Relaxed structures from a DFT study of In on Si's site at the perfect screw dislocation in Si (Fd-3m)

They can include metastable forms and reference structures, such as a clean host or a free molecule. Learned potentials proposed many of the starting structures, and made any amorphous part.

The defect in the dipole's cell (InSi575, charge +1), relaxed in r2SCAN:
576
Lattice="20.3435 -18.8596 1.9249 19.8426 18.8596 -1.9245 0 0 15.3992" pbc="T T T"
Si 28.893 9.82 -0.966
Si 13.284 8.965 -0.684
Si 26.657 9.082 -0.746
Si 24.427 5.967 -0.564
Si 13.278 6.61 -0.62
Si 15.503 9.773 -0.55
Si 24.412 13.01 -0.581
Si 17.76 5.879 -0.461
Si 19.977 6.687 -0.456
Si 19.972 9.043 -0.497
Si 22.194 9.847 -0.542
Si 15.504 12.131 -0.518
Si 22.189 12.206 -0.488
Si 17.722 12.934 -0.446
Si 17.786 3.524 -0.319
Si 17.703 15.29 -0.315
Si 19.914 16.105 -0.295
Si 15.729 0.365 -0.024
Si 39.066 0.386 0.005
Si 19.854 18.457 -0.047
Si 13.566 -0.452 0.052
Si 5.597 0.441 0.08
Si 28.819 0.558 0.186
Si 24.652 -3.49 0.415
Si 13.503 -2.811 0.364
Si 5.486 2.786 0.361
Si 34.528 3.473 0.379
Si 32.309 2.654 0.494
Si 11.318 -3.7 0.644
Si 26.863 -2.663 0.576
Si 7.717 3.51 0.613
Si 11.307 -6.019 0.716
Si 7.71 5.885 0.711
Si 30.023 6.678 0.833
Si 29.142 -9.03 0.936
Si 29.145 -6.663 0.859
Si 30.024 9.035 0.911
Si 9.055 -6.682 1.038
Si 9.927 9.016 0.982
Si 27.77 6.012 1.148
Si 9.924 6.651 1.059
Si 31.362 -5.902 1.19
Si 27.764 3.694 1.205
Si 12.162 9.761 1.198
Si 25.546 9.85 1.23
Si 31.356 -3.528 1.279
Si 14.408 5.844 1.349
Si 25.545 12.215 1.295
Si 6.763 -2.663 1.376
Si 12.201 2.678 1.354
Si 16.629 6.646 1.44
Si 23.321 6.71 1.394
Si 16.624 9.003 1.39
Si 23.318 9.069 1.367
Si 18.845 9.807 1.429
Si 14.381 12.913 1.395
Si 4.545 -3.486 1.497
Si 33.586 -2.802 1.53
Si 25.544 2.878 1.459
Si 14.422 3.486 1.496
Si 21.1 5.91 1.475
Si 18.838 12.163 1.473
Si 21.056 12.969 1.46
Si 10.283 -0.55 1.605
Si 18.91 2.738 1.638
Si 21.12 3.553 1.608
Si 21.03 15.323 1.603
Si 25.448 0.564 1.726
Si 33.486 -0.456 1.795
Si 23.338 -0.361 1.912
Si 2.199 0.416 1.905
Si 12.4 0.353 1.887
Si 18.98 0.387 1.908
Si 35.707 0.36 1.901
Si 16.775 -0.43 1.959
Si 6.676 -0.338 2.028
Si 19.159 -16.121 2.178
Si 21.37 -15.305 2.202
Si 21.297 -3.526 2.226
Si 16.831 -2.783 2.193
Si 21.349 -12.949 2.336
Si 19.092 -6.694 2.345
Si 14.619 -3.587 2.293
Si 23.515 -2.705 2.283
Si 35.656 2.704 2.256
Si 4.361 3.575 2.287
Si 16.884 -12.218 2.371
Si 23.567 -12.146 2.414
Si 16.877 -9.858 2.424
Si 23.567 -9.785 2.449
Si 19.099 -9.053 2.386
Si 14.632 -5.942 2.422
Si 21.312 -5.885 2.361
Si 14.661 -13.022 2.456
Si 25.794 -6.615 2.532
Si 10.153 -2.774 2.512
Si 31.17 3.504 2.535
Si 12.417 -9.087 2.618
Si 25.786 -8.977 2.593
Si 12.417 -6.739 2.628
Si 28.038 -3.461 2.635
Si 29.005 0.586 2.623
Si 28.028 -5.847 2.728
Si 8.812 2.868 2.658
Si 31.164 5.863 2.684
Si 8.709 0.562 2.933
Si 28.893 9.827 2.892
Si 7.934 -5.867 3.03
Si 28.928 2.865 3.033
Si 11.059 5.848 3.05
Si 32.509 -6.747 3.114
Si 26.665 6.71 3.138
Si 26.663 9.07 3.133
Si 7.945 -3.498 3.153
Si 30.265 -2.772 3.229
Si 11.059 3.482 3.188
Si 13.282 6.634 3.234
Si 13.277 8.996 3.171
Si 24.439 5.934 3.317
Si 15.503 9.781 3.3
Si 22.19 9.839 3.305
Si 15.498 12.138 3.332
Si 24.409 12.999 3.259
Si 34.715 -3.591 3.447
Si 24.45 3.572 3.437
Si 17.753 5.87 3.386
Si 19.973 6.679 3.392
Si 19.968 9.036 3.351
Si 22.187 12.198 3.359
Si 17.716 12.941 3.406
Si 36.927 -2.785 3.55
Si 3.395 -2.718 3.479
Si 15.56 2.698 3.477
Si 17.775 3.514 3.526
Si 17.695 15.298 3.539
Si 22.236 2.774 3.554
Si 19.906 16.108 3.561
In 26.847 -0.337 3.699
Si 3.243 -0.377 3.82
Si 36.877 -0.431 3.779
Si 15.599 0.356 3.834
Si 22.282 0.424 3.831
Si 39.084 0.384 3.831
Si 19.835 18.458 3.828
Si 13.375 -0.46 3.933
Si 20.095 -0.4 3.862
Si 5.407 0.436 3.899
Si 32.551 0.355 3.855
Si 22.495 -16.093 4.102
Si 18.031 -15.346 4.135
Si 17.952 -3.567 4.132
Si 20.163 -2.752 4.116
Si 30.435 -0.542 4.084
Si 13.488 -2.804 4.212
Si 5.473 2.796 4.213
Si 34.52 3.487 4.243
Si 18.006 -12.989 4.276
Si 24.688 -12.929 4.341
Si 20.226 -12.183 4.27
Si 20.217 -9.825 4.313
Si 15.756 -6.723 4.334
Si 22.43 -6.665 4.312
Si 17.974 -5.922 4.263
Si 24.646 -3.498 4.285
Si 13.55 -12.232 4.428
Si 15.761 -9.079 4.365
Si 22.439 -9.025 4.361
Si 24.651 -5.867 4.422
Si 32.299 2.679 4.372
Si 26.91 -12.149 4.515
Si 13.543 -9.881 4.497
Si 26.911 -9.792 4.532
Si 11.257 -3.527 4.458
Si 26.891 -2.83 4.532
Si 7.657 3.684 4.499
Si 11.265 -5.902 4.553
Si 7.67 6.004 4.577
Si 29.151 -6.682 4.713
Si 30.018 6.645 4.675
Si 29.141 -9.044 4.779
Si 9.931 9.023 4.835
Si 30.017 9.01 4.756
Si 9.049 -6.668 4.897
Si 9.922 6.665 4.903
Si 31.404 -6.022 5.028
Si 27.803 5.86 5.01
Si 31.422 -3.703 5.095
Si 27.817 3.472 5.091
Si 12.16 9.773 5.074
Si 25.532 9.869 5.077
Si 25.531 12.225 5.147
Si 6.773 -2.696 5.196
Si 12.211 2.647 5.231
Si 14.406 5.831 5.196
Si 23.311 6.708 5.245
Si 16.625 9 5.238
Si 23.312 9.069 5.215
Si 4.552 -3.503 5.335
Si 14.43 3.469 5.349
Si 21.092 5.909 5.325
Si 16.628 6.641 5.29
Si 18.846 9.806 5.277
Si 18.842 12.164 5.319
Si 14.384 12.912 5.256
Si 21.062 12.972 5.307
Si 33.606 -2.812 5.38
Si 25.581 2.753 5.352
Si 21.041 15.329 5.448
Si 8.689 0.532 5.453
Si 18.899 2.738 5.484
Si 21.11 3.553 5.458
Si 33.687 -0.455 5.696
Si 6.571 -0.372 5.732
Si 18.959 0.386 5.735
Si 16.772 -0.436 5.761
Si 23.387 -0.383 5.798
Si 2.197 0.414 5.804
Si 25.569 0.411 5.811
Si 35.846 0.362 5.771
Si 12.297 0.322 5.88
Si 19.165 -16.126 6.023
Si 21.376 -15.316 6.048
Si 16.822 -2.786 6.032
Si 14.611 -3.595 6.138
Si 21.276 -3.537 6.079
Si 23.489 -2.732 6.147
Si 35.676 2.701 6.1
Si 4.357 3.572 6.144
Si 21.351 -12.96 6.184
Si 16.884 -12.213 6.224
Si 19.097 -9.054 6.239
Si 19.086 -6.697 6.2
Si 21.304 -5.894 6.215
Si 14.662 -13.015 6.319
Si 23.57 -12.16 6.264
Si 16.876 -9.856 6.277
Si 23.562 -9.803 6.3
Si 14.629 -5.95 6.263
Si 12.406 -9.093 6.44
Si 25.788 -9.028 6.439
Si 12.405 -6.735 6.43
Si 25.784 -6.666 6.382
Si 8.821 2.754 6.366
Si 31.124 3.475 6.419
Si 28.04 -3.586 6.502
Si 10.162 -2.884 6.504
Si 31.134 5.845 6.542
Si 28.022 -5.934 6.605
Si 30.355 -0.579 6.627
Si 28.89 9.811 6.734
Si 10.264 -0.579 6.782
Si 7.917 -5.863 6.888
Si 30.275 -2.887 6.938
Si 11.041 5.844 6.893
Si 26.656 6.713 6.937
Si 32.507 -6.733 7.012
Si 7.915 -3.497 7.031
Si 11.028 3.476 7.01
Si 13.284 8.963 7.015
Si 26.656 9.066 6.953
Si 28.913 2.745 7.052
Si 24.439 5.92 7.149
Si 13.277 6.608 7.079
Si 15.502 9.772 7.149
Si 24.412 13.009 7.118
Si 17.758 5.878 7.239
Si 19.976 6.684 7.245
Si 19.971 9.042 7.203
Si 22.193 9.844 7.156
Si 15.504 12.129 7.182
Si 22.189 12.205 7.211
Si 34.715 -3.594 7.305
Si 3.415 -2.72 7.321
Si 15.576 2.705 7.336
Si 24.447 3.553 7.282
Si 17.722 12.934 7.254
Si 36.923 -2.784 7.412
Si 22.23 2.762 7.395
Si 17.784 3.524 7.381
Si 17.704 15.289 7.386
Si 19.914 16.106 7.405
Si 32.391 0.318 7.549
Si 3.373 -0.376 7.678
Si 20.043 -0.407 7.705
Si 36.887 -0.434 7.683
Si 15.729 0.363 7.676
Si 22.234 0.409 7.673
Si 39.071 0.387 7.708
Si 19.857 18.458 7.655
Si 13.565 -0.453 7.751
Si 26.658 -0.393 7.759
Si 5.597 0.44 7.78
Si 22.489 -16.092 7.963
Si 18.042 -15.339 7.981
Si 17.933 -3.569 7.982
Si 20.142 -2.758 7.966
Si 28.781 0.525 7.967
Si 18.014 -12.985 8.123
Si 20.231 -12.181 8.116
Si 17.959 -5.925 8.114
Si 24.641 -3.513 8.122
Si 13.501 -2.812 8.063
Si 5.486 2.785 8.061
Si 34.526 3.469 8.081
Si 24.688 -12.932 8.202
Si 20.221 -9.825 8.162
Si 15.749 -9.085 8.216
Si 22.441 -9.024 8.21
Si 15.74 -6.728 8.187
Si 22.433 -6.666 8.162
Si 32.307 2.644 8.196
Si 13.524 -12.233 8.281
Si 13.521 -9.869 8.345
Si 24.656 -5.872 8.265
Si 11.316 -3.703 8.343
Si 26.865 -2.718 8.29
Si 7.717 3.507 8.313
Si 26.903 -12.136 8.414
Si 26.908 -9.786 8.413
Si 11.305 -6.023 8.416
Si 7.71 5.881 8.413
Si 30.015 6.668 8.533
Si 29.149 -9.062 8.645
Si 29.157 -6.706 8.583
Si 30.02 9.027 8.612
Si 9.053 -6.688 8.738
Si 9.93 9.003 8.693
Si 9.926 6.642 8.764
Si 31.366 -5.91 8.892
Si 27.751 3.679 8.918
Si 27.763 6 8.853
Si 12.163 9.757 8.899
Si 25.546 9.848 8.925
Si 31.364 -3.535 8.981
Si 14.406 5.843 9.049
Si 25.545 12.214 8.992
Si 6.763 -2.664 9.075
Si 12.2 2.678 9.054
Si 16.627 6.647 9.139
Si 23.321 6.701 9.089
Si 16.623 9.003 9.09
Si 23.319 9.064 9.059
Si 18.843 9.808 9.128
Si 14.382 12.911 9.096
Si 4.545 -3.486 9.196
Si 33.591 -2.805 9.232
Si 25.567 2.788 9.214
Si 14.42 3.486 9.195
Si 21.1 5.905 9.174
Si 18.838 12.163 9.173
Si 21.054 12.971 9.158
Si 10.282 -0.551 9.303
Si 18.908 2.736 9.338
Si 21.12 3.547 9.313
Si 21.03 15.325 9.302
Si 33.481 -0.458 9.495
Si 23.328 -0.386 9.631
Si 2.202 0.417 9.606
Si 12.399 0.354 9.586
Si 18.963 0.386 9.623
Si 25.491 0.432 9.579
Si 35.705 0.359 9.602
Si 16.764 -0.433 9.665
Si 6.676 -0.339 9.728
Si 19.16 -16.121 9.878
Si 21.37 -15.306 9.902
Si 21.273 -3.541 9.923
Si 16.824 -2.786 9.895
Si 21.348 -12.951 10.036
Si 19.084 -6.702 10.045
Si 14.614 -3.591 9.994
Si 23.483 -2.728 9.981
Si 35.659 2.703 9.956
Si 4.362 3.575 9.987
Si 16.881 -12.222 10.071
Si 23.566 -12.149 10.115
Si 16.873 -9.863 10.124
Si 19.095 -9.059 10.087
Si 14.628 -5.946 10.122
Si 21.302 -5.896 10.062
Si 14.657 -13.027 10.157
Si 23.565 -9.791 10.15
Si 25.791 -6.633 10.234
Si 10.153 -2.774 10.211
Si 31.157 3.481 10.238
Si 12.412 -9.093 10.318
Si 25.784 -8.988 10.293
Si 12.414 -6.744 10.328
Si 28.044 -3.506 10.321
Si 28.029 -5.874 10.431
Si 8.812 2.867 10.36
Si 31.153 5.847 10.383
Si 28.807 0.556 10.494
Si 8.71 0.561 10.634
Si 28.893 9.83 10.59
Si 7.934 -5.868 10.729
Si 32.512 -6.752 10.816
Si 28.909 2.865 10.757
Si 11.059 5.846 10.755
Si 26.66 6.722 10.835
Si 26.662 9.078 10.83
Si 7.946 -3.498 10.851
Si 30.259 -2.782 10.923
Si 11.059 3.48 10.892
Si 13.282 6.633 10.935
Si 13.278 8.995 10.872
Si 24.438 5.937 11.012
Si 19.968 9.037 11.048
Si 15.503 9.781 11.001
Si 22.188 9.844 10.996
Si 15.498 12.137 11.033
Si 24.409 13 10.956
Si 24.451 3.58 11.136
Si 17.752 5.871 11.085
Si 19.971 6.679 11.09
Si 22.186 12.201 11.053
Si 17.716 12.941 11.106
Si 34.716 -3.592 11.15
Si 3.396 -2.717 11.178
Si 15.558 2.698 11.176
Si 17.773 3.515 11.225
Si 17.695 15.298 11.239
Si 36.927 -2.785 11.25
Si 22.242 2.768 11.255
Si 19.906 16.108 11.261
Si 26.779 -0.34 11.425
Si 3.244 -0.377 11.521
Si 36.878 -0.431 11.478
Si 15.591 0.356 11.537
Si 22.282 0.418 11.544
Si 32.512 0.358 11.54
Si 39.084 0.385 11.531
Si 19.835 18.459 11.527
Si 13.37 -0.46 11.635
Si 20.094 -0.402 11.566
Si 5.408 0.437 11.599
Si 22.496 -16.093 11.802
Si 18.033 -15.345 11.835
Si 17.948 -3.57 11.833
Si 20.158 -2.754 11.819
Si 30.397 -0.556 11.805
Si 13.487 -2.804 11.913
Si 5.473 2.796 11.913
Si 34.524 3.489 11.941
Si 18.008 -12.988 11.975
Si 24.688 -12.931 12.042
Si 20.228 -12.18 11.97
Si 20.221 -9.822 12.013
Si 15.753 -6.727 12.035
Si 22.438 -6.656 12.011
Si 17.971 -5.925 11.964
Si 24.64 -3.485 11.964
Si 13.54 -12.242 12.128
Si 15.756 -9.084 12.065
Si 22.443 -9.017 12.06
Si 24.661 -5.85 12.113
Si 26.859 -2.663 12.094
Si 32.304 2.682 12.072
Si 26.91 -12.15 12.215
Si 13.538 -9.889 12.197
Si 26.911 -9.795 12.233
Si 11.256 -3.527 12.158
Si 7.657 3.685 12.2
Si 11.265 -5.901 12.252
Si 7.67 6.005 12.277
Si 29.149 -6.686 12.418
Si 30.022 6.657 12.373
Si 29.14 -9.045 12.483
Si 9.929 9.028 12.536
Si 30.02 9.019 12.454
Si 9.049 -6.667 12.596
Si 9.92 6.668 12.607
Si 31.403 -6.024 12.726
Si 27.803 5.898 12.711
Si 31.415 -3.706 12.796
Si 27.809 3.527 12.791
Si 12.16 9.775 12.775
Si 25.531 9.877 12.775
Si 25.531 12.23 12.846
Si 6.774 -2.695 12.895
Si 12.212 2.647 12.933
Si 14.407 5.832 12.897
Si 23.303 6.732 12.929
Si 16.626 9.001 12.938
Si 23.308 9.084 12.907
Si 4.553 -3.502 13.033
Si 21.092 5.913 13.022
Si 16.629 6.642 12.99
Si 18.847 9.807 12.976
Si 18.843 12.165 13.019
Si 14.382 12.914 12.955
Si 21.064 12.971 13.006
Si 33.599 -2.811 13.078
Si 25.581 2.796 13.059
Si 14.43 3.47 13.05
Si 21.041 15.329 13.147
Si 8.69 0.532 13.154
Si 18.899 2.74 13.181
Si 21.109 3.556 13.154
Si 33.67 -0.451 13.38
Si 6.572 -0.372 13.432
Si 18.955 0.388 13.433
Si 25.693 0.452 13.357
Si 16.769 -0.435 13.46
Si 23.466 -0.366 13.468
Si 2.198 0.415 13.503
Si 35.834 0.362 13.461
Si 12.295 0.323 13.582
Si 19.167 -16.124 13.722
Si 21.378 -15.314 13.747
Si 16.824 -2.784 13.735
Si 14.614 -3.593 13.838
Si 21.291 -3.525 13.775
Si 23.506 -2.708 13.833
Si 35.678 2.703 13.799
Si 4.358 3.575 13.843
Si 21.354 -12.957 13.883
Si 16.885 -12.211 13.923
Si 19.1 -9.048 13.938
Si 19.094 -6.691 13.899
Si 21.314 -5.883 13.913
Si 14.664 -13.014 14.017
Si 23.573 -12.153 13.963
Si 16.879 -9.853 13.976
Si 23.566 -9.796 13.999
Si 14.63 -5.948 13.963
Si 12.408 -9.087 14.139
Si 25.792 -9.013 14.135
Si 12.407 -6.73 14.129
Si 25.788 -6.65 14.075
Si 28.007 -3.491 14.144
Si 8.821 2.755 14.066
Si 31.138 3.494 14.11
Si 10.163 -2.882 14.204
Si 31.142 5.861 14.239
Si 28.01 -5.862 14.269
Si 30.382 -0.583 14.301
Si 10.263 -0.577 14.484
Si 7.918 -5.86 14.588
Si 30.261 -2.881 14.634
Si 11.042 5.845 14.593
Si 26.654 6.735 14.639
Si 32.504 -6.731 14.711
Si 7.916 -3.496 14.731
Si 28.926 2.783 14.722
Si 11.028 3.477 14.711
Si 24.426 3.627 14.946
Si 34.71 -3.592 15.004
Si 3.415 -2.72 15.02
Si 15.577 2.706 15.035
Si 36.92 -2.783 15.11
Si 22.232 2.776 15.092
Si 32.398 0.326 15.248
Si 22.271 0.419 15.334
Si 3.373 -0.376 15.378
Si 20.068 -0.399 15.385
Si 36.879 -0.433 15.375
Si 26.679 -0.339 15.394
Si 22.49 -16.09 15.662
Si 18.044 -15.338 15.68
Si 17.948 -3.561 15.681
Si 20.16 -2.748 15.664
Si 18.016 -12.983 15.822
Si 20.233 -12.177 15.815
Si 17.967 -5.918 15.813
Si 24.69 -12.928 15.9
Si 20.225 -9.82 15.861
Si 15.754 -9.078 15.915
Si 22.446 -9.014 15.907
Si 15.748 -6.721 15.885
Si 22.442 -6.656 15.86
Si 13.531 -12.224 15.979
Si 13.527 -9.86 16.044
Si 24.664 -5.852 15.959
Si 26.904 -12.127 16.114
Si 26.908 -9.775 16.109
